Relaxed surfaces of CdAu3 (Pm-3m)

Miller indices refer to the conventional cell with roughly a = 4.2 Å. A slab's termination, or an adsorbate's site, needn't be the most stable one. Unless it was free, the lattice is the bulk crystal's, which may come from another functional.

A (111) slab (18 Au and 6 Cd atoms), relaxed in r2SCAN:
24
Lattice="5.8853 0 0 2.9426 5.0968 0 0 0 26.3933" pbc="T T F"
Cd 0 0 6.99
Au 2.943 0.002 7.185
Au 1.473 2.547 7.185
Au 4.412 2.547 7.185
Cd 5.885 3.398 9.548
Au 1.461 0.844 9.606
Au 4.424 0.844 9.606
Au 2.943 3.409 9.606
Cd 2.943 1.699 11.981
Au 5.885 1.703 12.001
Au 4.417 4.245 12.001
Au 7.353 4.245 12.001
Cd 0 0 14.412
Au 4.417 2.55 14.392
Au 7.353 2.55 14.392
Au 5.885 5.093 14.392
Au 1.481 0.855 16.788
Au 4.404 0.855 16.788
Au 2.943 3.387 16.788
Cd 5.885 3.398 16.845
Au 5.885 1.697 19.209
Au 4.412 4.248 19.209
Au 7.359 4.248 19.209
Cd 2.943 1.699 19.403

A (110) slab (30 Au and 10 Cd atoms), relaxed in r2SCAN:
40
Lattice="5.8853 0 0 0 8.3231 0 0 0 29.0932" pbc="T T F"
Au 1.454 6.242 7.54
Au 4.431 6.242 7.54
Cd 0 0.142 8.401
Cd 0 4.019 8.401
Au 2.943 0.027 8.629
Au 2.943 4.135 8.629
Au 1.455 2.081 9.863
Au 4.431 2.081 9.863
Au 1.467 6.242 10.361
Au 4.418 6.242 10.361
Au 0 0.097 11.534
Au 0 4.064 11.534
Cd 2.943 0.093 11.556
Cd 2.943 4.069 11.556
Au 1.468 2.081 13.049
Au 4.417 2.081 13.049
Au 1.468 6.242 13.139
Au 4.417 6.242 13.139
Cd 0 0 14.547
Au 2.943 0 14.547
Cd 0 4.162 14.547
Au 2.943 4.162 14.547
Au 1.468 2.081 15.954
Au 4.417 2.081 15.954
Au 1.468 6.242 16.044
Au 4.417 6.242 16.044
Cd 2.943 4.254 17.538
Cd 2.943 8.23 17.538
Au 0 4.259 17.56
Au 0 8.226 17.56
Au 1.467 2.081 18.732
Au 4.418 2.081 18.732
Au 1.455 6.242 19.231
Au 4.431 6.242 19.231
Au 2.943 4.189 20.464
Au 2.943 8.296 20.464
Cd 0 4.304 20.692
Cd 0 8.181 20.692
Au 1.454 2.081 21.553
Au 4.431 2.081 21.553

A (211) slab (42 Au and 14 Cd atoms), relaxed in r2SCAN:
56
Lattice="5.8853 0 0 0 14.416 0 0 0 26.2726" pbc="T T F"
Au 1.485 1.199 7.688
Au 4.401 1.199 7.688
Cd 0 3.548 7.815
Au 1.418 12.87 7.827
Au 4.467 12.87 7.827
Au 2.943 3.448 8.191
Cd 0 10.477 8.23
Au 2.943 10.705 8.428
Au 1.476 5.601 8.989
Au 4.409 5.601 8.989
Cd 2.943 7.961 9.028
Au 0 7.846 9.506
Au 0 0.074 9.831
Cd 2.943 14.269 9.784
Au 1.477 2.536 10.592
Au 4.409 2.536 10.592
Au 1.482 9.89 10.675
Au 4.403 9.89 10.675
Cd 0 4.872 11.407
Au 2.943 4.88 11.483
Cd 0 12.146 11.525
Au 2.943 12.115 11.658
Au 1.47 7.266 12.044
Au 4.415 7.266 12.044
Au 1.472 0.052 12.277
Au 4.414 0.052 12.277
Au 0 2.403 13.136
Cd 2.943 2.403 13.136
Au 0 9.611 13.136
Cd 2.943 9.611 13.136
Au 1.472 4.753 13.995
Au 4.414 4.753 13.995
Au 1.47 11.955 14.228
Au 4.415 11.955 14.228
Au 2.943 7.106 14.614
Cd 0 7.075 14.748
Au 2.943 14.341 14.79
Cd 0 14.35 14.866
Au 1.482 9.332 15.598
Au 4.403 9.332 15.598
Au 1.477 2.27 15.681
Au 4.409 2.27 15.681
Au 0 4.731 16.442
Cd 2.943 4.953 16.489
Au 0 11.375 16.766
Cd 2.943 11.261 17.245
Au 1.476 13.62 17.284
Au 4.409 13.62 17.284
Au 2.943 8.517 17.845
Cd 0 8.745 18.043
Au 2.943 1.357 18.082
Au 1.418 6.351 18.446
Au 4.467 6.351 18.446
Cd 0 1.257 18.457
Au 1.485 3.606 18.584
Au 4.401 3.606 18.584
